Relaxed point defects in Co6AlGe (P4/mmm)

Each is one defect in a periodic cell, named by the atoms that it adds and removes. Nearby atoms may have rearranged, and its site needn't be the most stable one. Unless it was free, the lattice is the bulk crystal's, which may come from another functional.

One Co vacancy (Al8Co47Ge8, net moment 73.3 μB), relaxed in r2SCAN:
63
Lattice="0 7.9956 -5.6565 7.9956 0 -5.6565 0 -7.9956 -5.6565" pbc="T T T"
Co 6.002 -2.008 -14.127
Al 4.002 -0.001 -14.133
Co 6.001 -4.02 -12.702
Co 3.998 -1.999 -12.71
Co 1.995 0.022 -12.702
Co 6.01 0.008 -12.725
Co 3.95 1.999 -12.691
Co 6.01 3.99 -12.725
Ge 6.002 -1.993 -11.321
Co 4.007 0.006 -11.318
Ge 5.985 1.999 -11.334
Co 4.007 3.992 -11.318
Ge 6.127 -5.997 -11.203
Ge 1.869 1.999 -11.203
Co 5.976 -3.97 -9.913
Co 0 -1.963 -9.911
Co 3.998 -1.999 -9.916
Co 2.02 -0.028 -9.913
Co 5.997 0.005 -9.908
Co 3.995 1.999 -9.918
Co 5.997 3.993 -9.908
Co 2.016 -5.997 -8.486
Co 6.028 -5.997 -8.529
Al 0 -3.968 -8.487
Al 4.002 -3.997 -8.477
Co 1.994 -2.008 -8.471
Co 6.002 -1.99 -8.471
Al 3.994 -0.001 -8.477
Al 0 0.115 -8.549
Co 1.968 1.999 -8.529
Co 5.979 1.999 -8.486
Al 0 3.883 -8.549
Al 3.994 3.999 -8.477
Co 1.994 6.006 -8.471
Co 0 -1.978 -7.066
Co 3.998 -1.999 -7.053
Co 1.986 0.008 -7.069
Co 1.986 3.99 -7.069
Co 0 5.975 -7.066
Co 1.995 -4.02 -7.046
Co 6.001 0.022 -7.046
Co 0 1.999 -7.009
Co 4.046 1.999 -7.035
Ge 1.994 -1.993 -5.664
Ge 6.002 -2.005 -5.664
Co 3.989 0.006 -5.662
Ge 2.01 1.999 -5.677
Co 3.989 3.992 -5.662
Ge 1.994 5.991 -5.664
Co 0 -7.917 -5.623
Co 0 -4.077 -5.623
Co 0 -0.018 -5.647
Co 0 4.015 -5.647
Co 2.02 -3.97 -4.256
Co 0 -2.035 -4.255
Co 3.998 -1.999 -4.259
Co 1.998 0.005 -4.252
Co 5.976 -0.028 -4.256
Co 4.001 1.999 -4.261
Co 1.998 3.993 -4.252
Co 0 1.999 -4.243
Al 0 -0.03 -2.83
Co 0 1.999 -1.459

One Al vacancy (Al7Co48Ge8, net moment 76.3 μB), relaxed in r2SCAN:
63
Lattice="0 7.9956 -5.6565 7.9956 0 -5.6565 0 -7.9956 -5.6565" pbc="T T T"
Co 6.031 -0.009 -15.532
Co 6.037 -2.001 -14.095
Co 6.001 0.029 -12.759
Co 4.01 -1.994 -12.713
Co 1.993 0.005 -12.713
Co 3.994 2 -12.721
Co 6 3.999 -12.719
Ge 6.107 -2.003 -11.406
Ge 6.001 -6 -11.312
Co 3.994 0.001 -11.323
Ge 5.997 2.01 -11.312
Co 4.028 -1.992 -9.95
Co 6.006 -0.016 -9.953
Co 6.004 -3.983 -9.937
Co 0 -1.955 -9.916
Co 1.965 -0.009 -9.875
Co 0 1.961 -9.877
Co 3.997 2 -9.922
Co 6.012 4.011 -9.91
Co 5.994 -5.982 -8.497
Al 4.003 -3.986 -8.503
Co 5.99 -1.995 -8.492
Al 4.013 -0.004 -8.504
Co 2.002 2.014 -8.497
Co 6.005 1.989 -8.51
Al 3.993 4.01 -8.503
Al 0 -3.898 -8.433
Co 1.958 -2.001 -8.439
Co 0 -0.063 -8.444
Co 0 -5.97 -7.057
Co 2.019 -4.025 -7.069
Co 3.986 -1.994 -7.057
Co 1.994 0.029 -7.103
Co 6.003 0.005 -7.056
Co 0 1.952 -7.086
Co 4.002 2 -7.065
Co 1.996 3.999 -7.062
Co 5.977 3.971 -7.069
Co 0 6.003 -7.059
Co 0 -7.982 -5.657
Ge 1.994 -6 -5.655
Co 4.007 -3.992 -5.661
Co 0 -3.928 -5.703
Ge 1.888 -2.003 -5.75
Ge 5.987 -1.996 -5.666
Co 0 -0.098 -5.742
Co 4.001 0.001 -5.666
Ge 1.998 2.01 -5.655
Co 0 3.995 -5.664
Co 3.989 4.003 -5.661
Ge 2.009 5.999 -5.666
Co 1.992 -3.983 -4.281
Co 3.968 -1.992 -4.294
Co 1.989 -0.016 -4.296
Co 0 2.011 -4.271
Co 3.998 2 -4.266
Co 1.983 4.011 -4.253
Co 0 -1.994 -4.232
Co 1.991 1.989 -2.853
Al 0 -4.002 -2.834
Co 2.006 -1.995 -2.835
Al 0 0.016 -2.841
Al 3.982 -0.004 -2.848

One Ge vacancy (Al8Co48Ge7, net moment 76.4 μB), relaxed in r2SCAN:
63
Lattice="0 7.9956 -5.6565 7.9956 0 -5.6565 0 -7.9956 -5.6565" pbc="T T T"
Al 7.99 -0.007 -14.137
Co 6.034 -4.004 -12.701
Co 3.988 -1.999 -12.701
Co 7.968 -1.979 -12.701
Co 1.999 0.021 -12.703
Co 5.993 -0.002 -12.699
Co 3.989 1.96 -12.706
Co 5.959 3.992 -12.701
Ge 5.992 -5.994 -11.302
Co 4.015 -3.998 -11.309
Ge 1.999 -2.001 -11.286
Ge 5.995 -2.013 -11.295
Co 0.025 0.018 -11.299
Co 3.973 0.018 -11.299
Ge 6.001 2.002 -11.302
Co 7.977 3.997 -11.309
Ge 5.998 5.983 -11.295
Co 3.988 -5.989 -9.889
Co 5.978 -4.007 -9.898
Co 0.012 -2.01 -9.894
Co 3.985 -2.01 -9.894
Co 1.999 0.036 -9.926
Co 5.988 0.002 -9.913
Co 3.973 2.01 -9.918
Co 6.015 3.989 -9.898
Co 1.999 3.975 -9.838
Co 5.998 -5.993 -8.483
Al 7.956 -3.995 -8.469
Co 6.005 -2.008 -8.49
Al 4.003 -0.007 -8.48
Al 7.983 -0.016 -8.488
Co 1.999 1.981 -8.504
Co 5.995 2.002 -8.483
Al 4.037 4.001 -8.469
Co 1.999 5.993 -8.481
Co 5.988 5.988 -8.49
Al 4.01 7.98 -8.488
Co 1.999 -5.978 -8.432
Al 0.105 -3.995 -8.405
Al 3.892 -3.995 -8.405
Co 1.999 -2.033 -8.427
Co 1.999 3.993 -7.055
Co 4.025 -1.979 -7.045
Co 1.999 -0.011 -7.038
Co 6 -0.002 -7.043
Co 0.002 1.999 -7.048
Co 3.995 1.999 -7.048
Co 0.009 5.996 -7.045
Ge 1.999 -2.135 -5.758
Co 1.999 -5.914 -5.694
Co 0.141 -4.026 -5.709
Co 3.856 -4.026 -5.709
Co 0.002 0.004 -5.64
Co 3.995 0.004 -5.64
Ge 1.999 1.978 -5.644
Co 0.024 -5.986 -4.262
Co 0.022 -2.011 -4.262
Co 3.975 -2.011 -4.262
Co 1.999 -0.051 -4.262
Co 6.005 0.002 -4.256
Co 1.999 3.979 -4.282
Co 0.01 2.006 -4.233
Co 0.009 1.96 -1.393
